Relaxed point defects in AsSb2Y6Te6Cs3 (P-31m)

Each is one defect in a periodic cell, named by the atoms that it adds and removes. Nearby atoms may have rearranged, and its site needn't be the most stable one. Unless it was free, the lattice is the bulk crystal's, which may come from another functional.

Sb in place of one Cs atom (As3Cs8Sb7Te18Y18, charge -1, atomic moments summing to 0.5 μB), relaxed in r2SCAN+rVV10:
54
Lattice="-11.4487 -6.6099 0 0 -13.2198 0 -7.6325 0 12.4187" pbc="T T T"
As -3.845 -6.647 -0.001
Sb -7.656 -4.444 0
Sb -3.836 -2.212 0.009
Y -8.888 -15.372 1.693
Y -5.184 -13.224 1.711
Y -8.894 -11.097 1.736
Y -1.246 -11.083 1.7
Y -5.048 -8.758 1.726
Y -9.014 -6.625 1.728
Y -1.349 -6.63 1.702
Y -5.074 -4.491 1.726
Y -1.246 -2.141 1.709
Te -10.188 -17.601 3.371
Te -6.355 -15.453 3.424
Te -10.232 -13.252 3.368
Te -2.581 -13.219 3.434
Te -6.35 -10.987 3.443
Te -2.501 -8.847 3.416
Te -2.534 -4.402 3.427
Te -10.206 -8.839 3.489
Te -6.395 -6.624 3.461
Cs -15.118 -17.536 6.206
Cs -15.139 -13.307 6.183
Cs -7.568 -13.172 6.17
Cs -11.43 -11.207 6.201
Cs -15.241 -8.823 6.173
Cs -7.669 -8.817 6.21
Cs -11.457 -6.314 6.212
Cs -7.752 -4.357 6.163
Sb -10.637 -15.096 6.643
Te -16.576 -10.999 8.91
Te -12.728 -8.841 8.908
Te -16.519 -6.612 8.927
Te -16.572 -15.451 8.957
Te -12.724 -13.276 9.002
Te -8.93 -11.022 8.956
Te -8.904 -6.613 8.959
Te -9.027 -2.297 8.981
Te -12.781 -4.401 9.056
Y -17.861 -17.708 10.678
Y -14.061 -15.38 10.719
Y -17.746 -13.218 10.674
Y -10.144 -13.205 10.698
Y -14.056 -11.09 10.664
Y -10.23 -8.769 10.665
Y -17.822 -8.741 10.676
Y -13.943 -6.645 10.686
Y -10.295 -4.56 10.749
As -15.286 -13.213 12.408
Sb -11.477 -11.018 12.401
Sb -15.289 -8.835 12.413
Sb -7.649 -8.822 12.375
Sb -7.651 -4.388 12.374
As -7.649 -0.03 12.381

Cs in place of one Te atom (As3Cs10Sb6Te17Y18, charge +3), relaxed in r2SCAN+rVV10:
54
Lattice="-11.4487 -6.6099 0 0 -13.2198 0 -7.6325 0 12.4187" pbc="T T T"
Sb -11.461 -15.441 0.037
As -7.628 -13.221 0.049
Sb -11.462 -11.001 0.039
As -3.841 -6.61 0.047
Sb -7.627 -8.764 0.085
Sb -7.616 -4.469 0.101
Y -9.374 -6.609 1.432
Y -4.877 -8.981 1.459
Y -4.879 -4.235 1.465
Y -1.355 -6.615 1.743
Y -8.872 -15.358 1.751
Y -5.195 -13.22 1.779
Y -8.873 -11.086 1.752
Y -1.261 -11.069 1.778
Y -1.257 -2.155 1.777
Te -6.313 -10.848 3.449
Te -10.094 -17.694 3.458
Te -6.312 -15.587 3.454
Te -10.205 -13.221 3.479
Te -2.593 -13.222 3.472
Te -2.651 -8.794 3.476
Te -10.078 -8.744 3.465
Te -2.651 -4.44 3.479
Cs -6.586 -6.625 3.632
Cs -11.477 -15.451 6.189
Cs -7.588 -13.216 6.173
Cs -11.477 -10.986 6.188
Cs -15.248 -17.659 6.253
Cs -15.241 -8.784 6.253
Cs -11.505 -6.611 6.259
Cs -15.171 -13.225 6.388
Cs -7.692 -8.969 6.412
Cs -7.7 -4.257 6.4
Te -16.556 -15.447 9.008
Te -12.726 -13.222 8.975
Te -16.56 -10.993 8.996
Te -8.928 -10.985 8.961
Te -12.738 -8.856 9.009
Te -16.525 -6.608 8.996
Te -8.855 -6.609 8.972
Te -12.743 -4.365 9.007
Te -8.926 -2.235 8.959
Y -10.108 -13.218 10.553
Y -17.859 -17.667 10.67
Y -14.05 -15.343 10.705
Y -14.057 -11.091 10.704
Y -17.858 -8.769 10.669
Y -10.189 -8.74 10.663
Y -13.917 -6.61 10.7
Y -10.191 -4.473 10.663
Y -17.731 -13.216 10.754
As -7.797 -13.223 12.34
Sb -11.392 -11.136 12.349
Sb -11.391 -15.306 12.354

Cs in place of one As atom (As2Cs10Sb6Te18Y18, charge +4), relaxed in r2SCAN+rVV10:
54
Lattice="-11.4487 -6.6099 0 0 -13.2198 0 -7.6325 0 12.4187" pbc="T T T"
Y -8.851 -15.331 1.732
Y -5.186 -13.221 1.728
Y -8.855 -11.106 1.73
Y -5.058 -8.76 1.661
Y -1.338 -6.613 1.664
Y -5.058 -4.464 1.664
Y -1.455 -10.69 2.019
Y -8.53 -6.608 2.016
Y -1.463 -2.536 2.014
Te -10.204 -17.68 3.314
Te -2.465 -13.219 3.304
Te -10.212 -8.747 3.303
Te -6.326 -15.472 3.428
Te -10.236 -13.218 3.429
Te -6.333 -10.974 3.425
Te -2.652 -8.636 3.57
Te -6.154 -6.613 3.57
Te -2.648 -4.586 3.573
Cs -11.371 -15.468 6.194
Cs -7.636 -13.224 6.163
Cs -3.82 -11.118 6.194
Cs -11.37 -10.964 6.193
Cs -7.713 -8.863 6.193
Cs -11.445 -6.606 6.226
Cs -3.815 -6.607 6.187
Cs -7.71 -4.361 6.194
Cs -3.809 -2.102 6.193
Te -16.433 -15.241 8.809
Te -12.931 -13.214 8.812
Te -16.427 -11.196 8.811
Te -12.747 -8.855 8.964
Te -8.846 -6.611 8.96
Te -12.754 -4.356 8.961
Te -8.869 -11.082 9.082
Te -16.614 -6.61 9.084
Te -8.876 -2.147 9.076
Y -17.618 -17.291 10.37
Y -10.556 -13.22 10.366
Y -17.622 -9.142 10.365
Y -14.023 -15.364 10.722
Y -17.743 -13.216 10.722
Y -14.023 -11.069 10.726
Y -10.225 -8.724 10.659
Y -13.895 -6.608 10.66
Y -10.229 -4.497 10.656
Sb -15.331 -17.658 12.404
Sb -11.383 -15.388 12.399
As -15.262 -13.216 12.406
Cs -7.631 -13.218 12.389
Sb -11.382 -11.053 12.402
Sb -7.628 -8.883 12.404
Sb -15.333 -8.778 12.403
As -11.451 -6.613 12.4
Sb -7.634 -4.335 12.401

Cs in place of one Sb atom (As3Cs10Sb5Te18Y18, charge +4), relaxed in r2SCAN+rVV10:
54
Lattice="-11.4487 -6.6099 0 0 -13.2198 0 -7.6325 0 12.4187" pbc="T T T"
Sb -3.817 -2.206 0.007
Y -5.133 -13.18 1.695
Y -8.845 -11.062 1.72
Y -5.072 -8.742 1.715
Y -8.973 -6.64 1.716
Y -5.105 -4.474 1.696
Y -1.212 -2.186 1.697
Y -8.479 -15.297 1.905
Y -1.381 -11.449 1.907
Y -1.591 -6.302 1.909
Te -10.194 -17.475 3.238
Te -10.294 -13.307 3.248
Te -2.399 -8.871 3.244
Te -6.333 -10.992 3.436
Te -10.165 -8.849 3.441
Te -6.394 -6.609 3.438
Te -6.171 -15.42 3.552
Te -2.632 -13.385 3.56
Te -2.648 -4.245 3.555
Cs -11.442 -15.42 6.183
Cs -7.747 -13.15 6.19
Cs -11.371 -11.065 6.192
Cs -3.817 -10.919 6.194
Cs -7.631 -8.814 6.201
Cs -3.817 -6.751 6.192
Cs -11.332 -6.539 6.191
Cs -7.715 -4.457 6.188
Cs -3.818 -2.202 6.192
Te -16.441 -10.858 8.822
Te -12.911 -8.804 8.826
Te -16.445 -6.776 8.829
Te -12.691 -13.209 8.944
Te -12.745 -4.374 8.945
Te -8.91 -2.235 8.945
Te -16.683 -15.481 9.145
Te -8.889 -10.867 9.133
Te -8.783 -6.705 9.137
Y -17.706 -18.058 10.476
Y -17.49 -12.908 10.478
Y -10.602 -8.689 10.472
Y -14.006 -15.347 10.666
Y -10.108 -13.246 10.663
Y -13.98 -11.075 10.686
Y -17.866 -8.793 10.686
Y -13.944 -6.563 10.686
Y -10.231 -4.454 10.665
Sb -15.353 -17.577 12.401
As -15.259 -13.215 12.402
Sb -11.358 -10.966 12.397
Sb -15.264 -8.812 12.375
Cs -7.637 -8.814 12.401
As -11.454 -6.606 12.399
Sb -7.63 -4.506 12.403
As -7.633 -0.01 12.4

Cs in place of one Y atom (As3Cs10Sb6Te18Y17, charge -2), loosely relaxed in r2SCAN+rVV10:
54
Lattice="-11.4487 -6.6099 0 0 -13.2198 0 -7.6325 0 12.4187" pbc="T T T"
Y -8.889 -15.372 1.718
Y -5.167 -13.222 1.673
Y -8.889 -11.076 1.715
Y -1.213 -11.071 1.712
Y -5.043 -8.738 1.703
Y -1.355 -6.613 1.699
Y -5.05 -4.49 1.707
Y -1.209 -2.15 1.709
Cs -8.972 -6.618 2.11
Te -6.337 -15.433 3.426
Te -10.212 -13.22 3.41
Te -2.563 -13.222 3.427
Te -6.341 -11.009 3.426
Te -2.526 -8.838 3.413
Te -2.524 -4.384 3.408
Te -10.367 -17.227 3.664
Te -10.371 -9.222 3.664
Te -5.948 -6.611 3.656
Cs -7.636 -8.804 6.143
Cs -11.434 -6.61 6.147
Cs -7.669 -13.217 6.165
Cs -3.81 -10.999 6.165
Cs -7.637 -4.407 6.153
Cs -3.793 -2.223 6.168
Cs -11.553 -15.24 6.305
Cs -15.057 -13.221 6.318
Cs -11.56 -11.2 6.309
Te -16.57 -15.455 8.928
Te -16.564 -10.982 8.929
Te -8.906 -10.979 8.919
Te -12.734 -8.819 8.921
Te -16.522 -6.609 8.918
Te -8.88 -6.612 8.924
Te -12.737 -4.401 8.922
Te -8.905 -2.233 8.922
Te -12.693 -13.215 9.045
Y -17.846 -17.734 10.727
Y -14.042 -15.362 10.683
Y -17.72 -13.22 10.664
Y -10.087 -13.217 10.677
Y -14.042 -11.075 10.69
Y -17.842 -8.71 10.718
Y -10.222 -8.748 10.659
Y -13.948 -6.613 10.713
Y -10.224 -4.471 10.661
As -7.76 -13.217 12.315
Sb -15.221 -17.559 12.356
As -15.272 -13.219 12.398
Sb -11.437 -11.008 12.397
Sb -15.223 -8.881 12.359
Sb -7.637 -8.807 12.372
As -11.441 -6.61 12.37
Sb -7.636 -4.414 12.371
Sb -11.442 -2.212 12.396

Y in place of one Te atom (As3Cs9Sb6Te17Y19, charge +3, atomic moments summing to 1.1 μB), loosely relaxed in r2SCAN+rVV10:
54
Lattice="-11.4487 -6.6099 0 0 -13.2198 0 -7.6325 0 12.4187" pbc="T T T"
Sb -7.615 -17.581 0.029
Sb -11.444 -15.398 0.024
As -7.609 -13.193 0.035
Sb -11.434 -10.958 0.03
Sb -3.834 -2.211 0.01
Sb -7.584 -8.698 0.235
Y -4.664 -8.8 1.425
Y -9.34 -6.368 1.449
Y -5.136 -13.241 1.728
Y -8.898 -11.186 1.683
Y -1.298 -6.559 1.748
Y -5.01 -4.431 1.689
Y -1.292 -2.108 1.718
Y -8.86 -15.338 1.758
Y -1.266 -11.036 1.757
Y -7.277 -8.148 3.254
Te -10.157 -17.589 3.499
Te -6.32 -15.481 3.469
Te -10.168 -13.183 3.511
Te -2.573 -13.194 3.465
Te -6.282 -10.903 3.481
Te -2.528 -8.765 3.497
Te -10.145 -8.727 3.489
Te -2.561 -4.371 3.476
Cs -11.434 -15.393 6.237
Cs -7.562 -13.222 6.22
Cs -11.487 -10.958 6.228
Cs -3.85 -6.54 6.234
Cs -7.555 -4.433 6.195
Cs -15.213 -17.617 6.263
Cs -15.238 -8.764 6.256
Cs -11.496 -6.563 6.268
Cs -7.701 -8.925 6.572
Te -8.867 -2.241 8.922
Te -16.535 -15.39 8.988
Te -12.751 -13.185 8.95
Te -8.951 -11.036 8.979
Te -16.531 -10.941 9.029
Te -12.735 -8.799 9.025
Te -16.489 -6.58 9.023
Te -8.846 -6.557 8.977
Te -12.714 -4.342 9.008
Y -17.859 -17.62 10.65
Y -10.146 -13.293 10.593
Y -10.154 -8.718 10.642
Y -14.024 -15.322 10.686
Y -17.721 -13.18 10.732
Y -14.022 -11.052 10.717
Y -17.847 -8.715 10.695
Y -13.892 -6.55 10.719
Y -10.178 -4.421 10.67
As -7.79 -13.196 12.336
Sb -11.382 -11.122 12.341
As -11.379 -6.539 12.401

Y in place of one Te atom (As3Cs9Sb6Te17Y19, charge +5), relaxed in r2SCAN+rVV10:
54
Lattice="-11.4487 -6.6099 0 0 -13.2198 0 -7.6325 0 12.4187" pbc="T T T"
As -7.598 -13.199 0.047
Sb -11.43 -10.941 0.048
As -3.754 -6.534 0.006
Sb -11.449 -15.404 0.052
Sb -7.601 -4.399 0.093
Sb -7.581 -8.671 0.264
Y -4.609 -8.875 1.332
Y -9.446 -6.359 1.388
Y -4.921 -4.311 1.628
Y -5.129 -13.261 1.734
Y -8.912 -11.236 1.69
Y -1.32 -2.11 1.73
Y -8.863 -15.34 1.778
Y -1.282 -11.029 1.776
Y -1.304 -6.556 1.76
Y -7.343 -8.25 3.143
Te -10.137 -17.642 3.495
Te -6.305 -15.486 3.462
Te -10.174 -13.186 3.529
Te -2.575 -13.189 3.478
Te -6.248 -10.859 3.47
Te -10.123 -8.722 3.489
Te -2.633 -8.74 3.5
Te -2.559 -4.366 3.489
Cs -11.468 -15.412 6.218
Cs -7.548 -13.205 6.228
Cs -7.566 -4.393 6.226
Cs -15.203 -17.627 6.296
Cs -15.282 -13.137 6.289
Cs -11.49 -10.952 6.252
Cs -15.236 -8.76 6.276
Cs -11.503 -6.572 6.306
Cs -7.663 -8.922 6.574
Te -8.874 -2.25 8.901
Te -16.526 -15.399 9.023
Te -12.753 -13.196 8.96
Te -8.939 -11.005 8.974
Te -8.827 -6.554 8.98
Te -12.709 -4.331 9.011
Te -16.535 -10.937 9.051
Te -12.743 -8.809 9.065
Te -16.486 -6.578 9.056
Y -10.136 -13.284 10.519
Y -17.862 -17.605 10.648
Y -10.132 -8.701 10.623
Y -14.026 -15.332 10.693
Y -17.722 -13.184 10.745
Y -14.023 -11.086 10.696
Y -17.881 -8.72 10.659
Y -13.87 -6.522 10.702
Y -10.165 -4.428 10.655
As -7.835 -13.189 12.319
Sb -11.364 -11.156 12.308
Sb -11.428 -15.376 12.378

Y in place of one Te atom (As3Cs9Sb6Te17Y19, charge +4, atomic moments summing to 0.4 μB), loosely relaxed in r2SCAN+rVV10:
54
Lattice="-11.4487 -6.6099 0 0 -13.2198 0 -7.6325 0 12.4187" pbc="T T T"
Sb -11.44 -15.399 0.034
Sb -3.831 -15.424 0
As -7.605 -13.192 0.044
Sb -11.426 -10.945 0.036
Sb -7.614 -4.382 0.049
Sb -7.584 -8.682 0.247
Y -4.615 -8.771 1.414
Y -9.412 -6.353 1.396
Y -5.127 -13.259 1.727
Y -8.906 -11.214 1.689
Y -4.985 -4.426 1.696
Y -1.327 -2.112 1.724
Y -8.857 -15.347 1.768
Y -1.275 -11.032 1.762
Y -1.289 -6.555 1.752
Y -7.337 -8.258 3.165
Te -10.143 -17.629 3.491
Te -6.312 -15.479 3.469
Te -10.164 -13.185 3.516
Te -2.577 -13.189 3.474
Te -6.259 -10.894 3.495
Te -2.524 -8.772 3.492
Te -10.16 -8.714 3.494
Te -2.54 -4.365 3.487
Cs -11.444 -15.405 6.241
Cs -7.554 -13.213 6.232
Cs -11.49 -10.96 6.249
Cs -3.87 -6.54 6.22
Cs -7.55 -4.433 6.195
Cs -15.2 -17.613 6.282
Cs -15.234 -8.767 6.26
Cs -11.501 -6.567 6.291
Cs -7.673 -8.9 6.578
Te -8.875 -2.229 8.927
Te -16.522 -15.391 8.996
Te -12.758 -13.185 8.952
Te -8.95 -11.024 8.978
Te -16.526 -10.937 9.041
Te -12.741 -8.802 9.043
Te -16.48 -6.578 9.039
Te -8.841 -6.549 8.98
Te -12.717 -4.341 9.003
Y -17.856 -17.603 10.639
Y -10.166 -13.277 10.574
Y -10.14 -8.706 10.632
Y -14.026 -15.328 10.69
Y -17.72 -13.184 10.731
Y -14.019 -11.068 10.71
Y -17.862 -8.719 10.668
Y -13.876 -6.534 10.706
Y -10.174 -4.419 10.662
As -7.811 -13.193 12.323
Sb -11.393 -11.106 12.353
As -11.365 -6.531 12.398

Y in place of one Te atom (As3Cs9Sb6Te17Y19, charge +2, atomic moments summing to 0.9 μB), relaxed in r2SCAN+rVV10:
54
Lattice="-11.4487 -6.6099 0 0 -13.2198 0 -7.6325 0 12.4187" pbc="T T T"
Sb -7.621 -17.572 0.015
Sb -11.44 -15.4 0.015
As -7.613 -13.19 0.033
Sb -11.434 -10.963 0.026
Sb -3.846 -2.231 0.046
Sb -7.584 -8.707 0.208
Y -4.68 -8.784 1.425
Y -9.315 -6.378 1.447
Y -5.145 -13.226 1.725
Y -8.877 -11.145 1.691
Y -1.265 -11.042 1.747
Y -1.295 -6.563 1.743
Y -5.042 -4.497 1.715
Y -1.281 -2.106 1.718
Y -8.857 -15.318 1.753
Y -7.2 -8.005 3.356
Te -10.163 -17.567 3.471
Te -6.322 -15.474 3.458
Te -10.175 -13.176 3.51
Te -2.582 -13.195 3.469
Te -6.29 -10.873 3.462
Te -2.508 -8.778 3.481
Te -10.118 -8.727 3.461
Te -2.545 -4.371 3.464
Cs -11.432 -15.386 6.233
Cs -7.576 -13.228 6.214
Cs -11.485 -10.975 6.223
Cs -15.244 -8.777 6.242
Cs -3.882 -6.549 6.212
Cs -7.546 -4.461 6.19
Cs -15.213 -17.595 6.256
Cs -11.477 -6.549 6.262
Cs -7.73 -8.974 6.583
Te -8.866 -2.255 8.935
Te -16.535 -15.402 8.999
Te -12.752 -13.184 8.951
Te -8.971 -11.056 9.016
Te -16.532 -10.935 9.019
Te -12.737 -8.809 9.017
Te -16.486 -6.58 9.005
Te -8.847 -6.558 8.986
Te -12.726 -4.338 8.995
Y -10.159 -13.32 10.616
Y -10.16 -8.719 10.646
Y -17.862 -17.634 10.654
Y -14.019 -15.315 10.694
Y -17.714 -13.178 10.729
Y -14.034 -11.048 10.727
Y -17.83 -8.716 10.706
Y -13.896 -6.559 10.715
Y -10.19 -4.424 10.678
As -7.782 -13.203 12.338
Sb -11.388 -11.117 12.34
As -11.375 -6.546 12.39

Y in place of one As atom (As2Cs9Sb6Te18Y19, charge +2, atomic moments summing to 1.4 μB), relaxed in r2SCAN+rVV10:
54
Lattice="-11.4487 -6.6099 0 0 -13.2198 0 -7.6325 0 12.4187" pbc="T T T"
Y -11.402 -6.52 0.971
Y -8.857 -15.341 1.688
Y -5.187 -13.229 1.678
Y -8.863 -11.109 1.68
Y -5.057 -8.758 1.677
Y -1.345 -6.618 1.684
Y -5.06 -4.474 1.682
Y -1.507 -2.617 1.87
Y -1.549 -10.566 1.969
Y -8.38 -6.624 1.959
Te -10.224 -17.713 3.235
Te -2.404 -13.222 3.188
Te -10.241 -8.695 3.189
Te -6.342 -15.453 3.422
Te -10.209 -13.222 3.426
Te -6.352 -11.006 3.417
Te -2.664 -4.611 3.604
Te -2.695 -8.559 3.664
Te -6.073 -6.614 3.658
Cs -11.379 -15.469 6.179
Cs -7.643 -13.235 6.188
Cs -3.822 -11.114 6.164
Cs -11.386 -10.974 6.164
Cs -7.708 -8.861 6.162
Cs -11.451 -6.617 6.182
Cs -7.708 -4.369 6.18
Cs -3.811 -2.116 6.165
Cs -15.242 -13.16 6.422
Te -16.536 -15.413 8.893
Te -12.702 -13.23 8.938
Te -16.558 -11.005 8.942
Te -12.749 -8.856 8.923
Te -8.867 -6.625 8.915
Te -12.758 -4.38 8.918
Te -8.923 -11.021 8.977
Te -16.537 -6.625 8.976
Te -8.921 -2.224 8.98
Y -17.769 -17.554 10.513
Y -10.226 -13.233 10.588
Y -17.801 -8.858 10.587
Y -10.234 -8.731 10.644
Y -13.896 -6.618 10.645
Y -10.239 -4.514 10.633
Y -14.04 -15.363 10.665
Y -17.737 -13.229 10.668
Y -14.033 -11.083 10.678
Sb -11.471 -15.449 12.374
As -15.268 -13.225 12.381
Sb -11.442 -11.012 12.391
Sb -15.267 -8.808 12.391
Sb -7.645 -8.849 12.389
As -11.458 -6.623 12.397
Sb -15.292 -4.432 12.387
Sb -7.643 -4.441 12.375

Y in place of one As atom (As2Cs9Sb6Te18Y19, charge +4), relaxed in r2SCAN+rVV10:
54
Lattice="-11.4487 -6.6099 0 0 -13.2198 0 -7.6325 0 12.4187" pbc="T T T"
Sb -3.631 -11.11 0.044
As -3.792 -6.668 0.002
Sb -11.461 -15.61 0.05
Y -0.606 -12.254 0.489
Y -8.803 -15.372 1.698
Y -5.172 -13.291 1.691
Y -8.817 -11.171 1.723
Y -5.099 -8.747 1.689
Y -1.326 -6.57 1.692
Y -5.033 -4.513 1.713
Y -8.686 -6.762 1.785
Y -1.249 -2.47 1.779
Y -1.676 -10.291 2.376
Te -10.332 -17.783 3.137
Te -2.322 -13.161 3.136
Te -10.195 -13.308 3.427
Te -6.268 -11.049 3.416
Te -10.142 -8.865 3.36
Te -6.311 -15.504 3.454
Te -6.338 -6.625 3.499
Te -2.546 -4.43 3.492
Te -2.863 -8.265 3.848
Cs -15.211 -17.72 6.197
Cs -11.401 -15.527 6.191
Cs -7.613 -13.26 6.197
Cs -11.308 -11.074 6.206
Cs -7.653 -8.976 6.207
Cs -15.185 -8.683 6.167
Cs -11.405 -6.688 6.207
Cs -7.776 -4.424 6.156
Cs -4.077 -6.163 6.338
Te -16.415 -15.298 8.792
Te -12.894 -13.271 8.789
Te -8.82 -6.708 8.941
Te -8.905 -2.305 8.942
Te -12.688 -8.935 8.954
Te -16.472 -6.661 8.961
Te -12.716 -4.439 8.951
Te -16.606 -10.914 9.074
Te -8.805 -11.201 9.248
Y -17.503 -17.469 10.371
Y -10.46 -13.427 10.359
Y -13.858 -6.679 10.646
Y -10.194 -4.571 10.636
Y -13.999 -15.416 10.677
Y -17.701 -13.245 10.672
Y -14.027 -11.122 10.676
Y -10.206 -8.756 10.689
Y -17.864 -8.736 10.696
As -15.227 -13.278 12.39
Sb -19.038 -11.093 12.381
Sb -15.232 -8.892 12.382
Sb -15.261 -4.483 12.398
Sb -11.387 -2.256 12.387

Y in place of one As atom (As2Cs9Sb6Te18Y19, charge +6), loosely relaxed in r2SCAN+rVV10:
54
Lattice="-11.4487 -6.6099 0 0 -13.2198 0 -7.6325 0 12.4187" pbc="T T T"
Sb -3.74 -11.034 0.047
Sb -0.019 -9.123 0.01
Sb -7.652 -8.798 0.017
Y -11.171 -19.094 0.984
Y -8.827 -15.307 1.695
Y -5.225 -13.261 1.684
Y -8.864 -11.157 1.687
Y -5.07 -8.764 1.701
Y -1.359 -6.628 1.661
Y -5.069 -4.496 1.668
Y -1.496 -2.609 1.737
Y -8.269 -6.681 2.092
Y -1.673 -10.418 2.204
Te -2.253 -13.211 3.006
Te -10.309 -8.596 3.016
Te -10.209 -17.692 3.349
Te -6.344 -15.5 3.421
Te -10.251 -13.257 3.409
Te -6.354 -11.029 3.416
Te -2.611 -4.524 3.51
Te -6.025 -6.601 3.73
Te -2.763 -8.442 3.775
Cs -3.818 -11.168 6.141
Cs -11.358 -10.978 6.134
Cs -7.764 -8.909 6.147
Cs -3.795 -2.107 6.131
Cs -7.67 -13.281 6.173
Cs -11.459 -6.669 6.21
Cs -11.365 -15.44 6.267
Cs -7.689 -4.345 6.276
Cs -15.171 -12.919 6.379
Te -16.458 -15.283 8.729
Te -12.811 -13.22 8.932
Te -12.758 -8.908 8.927
Te -12.787 -4.409 8.942
Te -16.504 -11.075 8.969
Te -8.925 -11.124 9.038
Te -16.587 -6.685 9.012
Te -8.865 -6.685 8.955
Te -8.888 -2.177 9.122
Y -17.662 -17.411 10.231
Y -10.424 -13.254 10.519
Y -17.712 -9.008 10.543
Y -14.074 -15.4 10.644
Y -10.264 -8.772 10.637
Y -13.901 -6.67 10.625
Y -10.261 -4.559 10.624
Y -17.74 -13.281 10.656
Y -14.013 -11.074 10.716
Sb -11.522 -15.474 12.356
As -15.281 -13.266 12.376
As -11.469 -6.656 12.395
Sb -15.492 -4.558 12.402
Sb -7.635 -4.498 12.354

Y in place of one As atom (As2Cs9Sb6Te18Y19, charge +3, atomic moments summing to 0.8 μB), loosely relaxed in r2SCAN+rVV10:
54
Lattice="-11.4487 -6.6099 0 0 -13.2198 0 -7.6325 0 12.4187" pbc="T T T"
Sb -11.455 -15.597 0.048
As -3.793 -6.665 0.004
Sb -3.644 -11.103 0.051
Y -0.527 -12.288 0.275
Y -8.813 -15.383 1.704
Y -5.157 -13.288 1.693
Y -8.821 -11.165 1.722
Y -5.086 -8.747 1.7
Y -1.332 -6.583 1.705
Y -5.04 -4.513 1.721
Y -8.716 -6.747 1.791
Y -1.268 -2.429 1.76
Y -1.648 -10.367 2.373
Te -10.303 -17.77 3.177
Te -2.345 -13.181 3.156
Te -10.19 -13.298 3.433
Te -6.277 -11.052 3.422
Te -10.149 -8.882 3.37
Te -6.316 -15.5 3.464
Te -6.354 -6.624 3.5
Te -2.543 -4.416 3.489
Te -2.855 -8.283 3.833
Cs -15.215 -17.715 6.189
Cs -11.399 -15.517 6.188
Cs -7.612 -13.258 6.205
Cs -11.312 -11.072 6.209
Cs -7.662 -8.97 6.206
Cs -15.181 -8.685 6.163
Cs -11.406 -6.682 6.194
Cs -7.777 -4.419 6.163
Cs -4.07 -6.163 6.308
Te -16.409 -15.275 8.777
Te -12.902 -13.269 8.79
Te -8.829 -6.705 8.946
Te -12.717 -4.437 8.932
Te -12.683 -8.927 8.954
Te -16.472 -6.652 8.969
Te -8.909 -2.292 8.959
Te -16.594 -10.933 9.066
Te -8.799 -11.212 9.258
Y -17.485 -17.431 10.368
Y -10.485 -13.425 10.408
Y -10.206 -4.566 10.647
Y -14.002 -15.413 10.685
Y -17.707 -13.249 10.69
Y -14.011 -11.123 10.694
Y -17.844 -8.764 10.688
Y -10.202 -8.767 10.71
Y -13.85 -6.67 10.653
As -15.232 -13.278 12.396
Sb -19.048 -11.089 12.388
Sb -15.229 -8.883 12.388
Sb -15.255 -4.479 12.398
Sb -11.434 -2.289 12.396

Y in place of one As atom (As2Cs9Sb6Te18Y19, charge +5, atomic moments summing to 0.4 μB), relaxed in r2SCAN+rVV10:
54
Lattice="-11.4487 -6.6099 0 0 -13.2198 0 -7.6325 0 12.4187" pbc="T T T"
Sb -3.648 -11.109 0.047
As -3.785 -6.673 0.02
Sb -11.452 -15.608 0.055
Y -0.661 -12.143 0.319
Y -8.792 -15.367 1.708
Y -5.181 -13.295 1.705
Y -8.815 -11.175 1.733
Y -5.11 -8.745 1.708
Y -1.319 -6.568 1.711
Y -5.028 -4.518 1.733
Y -8.672 -6.752 1.814
Y -1.259 -2.479 1.811
Y -1.688 -10.287 2.385
Te -10.355 -17.79 3.08
Te -2.305 -13.148 3.086
Te -10.193 -13.311 3.434
Te -6.268 -11.049 3.421
Te -10.139 -8.868 3.354
Te -6.306 -15.508 3.465
Te -6.342 -6.629 3.516
Te -2.54 -4.438 3.514
Te -2.87 -8.265 3.859
Cs -15.204 -17.74 6.194
Cs -11.394 -15.539 6.184
Cs -7.613 -13.252 6.21
Cs -11.278 -11.073 6.216
Cs -7.674 -9.001 6.217
Cs -15.169 -8.668 6.172
Cs -11.404 -6.679 6.197
Cs -7.801 -4.419 6.159
Cs -4.103 -6.136 6.286
Te -12.956 -13.258 8.743
Te -16.397 -15.25 8.754
Te -8.819 -6.72 8.948
Te -16.583 -10.952 9.036
Te -12.667 -8.943 8.96
Te -16.479 -6.66 8.999
Te -12.715 -4.434 8.954
Te -8.906 -2.292 8.972
Te -8.757 -11.287 9.404
Y -17.418 -17.402 10.344
Y -10.572 -13.461 10.323
Y -17.813 -8.834 10.637
Y -13.841 -6.681 10.648
Y -10.196 -4.578 10.641
Y -13.998 -15.413 10.675
Y -17.705 -13.245 10.676
Y -14.029 -11.119 10.677
Y -10.211 -8.74 10.708
As -15.226 -13.28 12.388
Sb -19.042 -11.084 12.389
Sb -15.243 -8.882 12.387
Sb -15.245 -4.483 12.403
Sb -11.385 -2.26 12.396
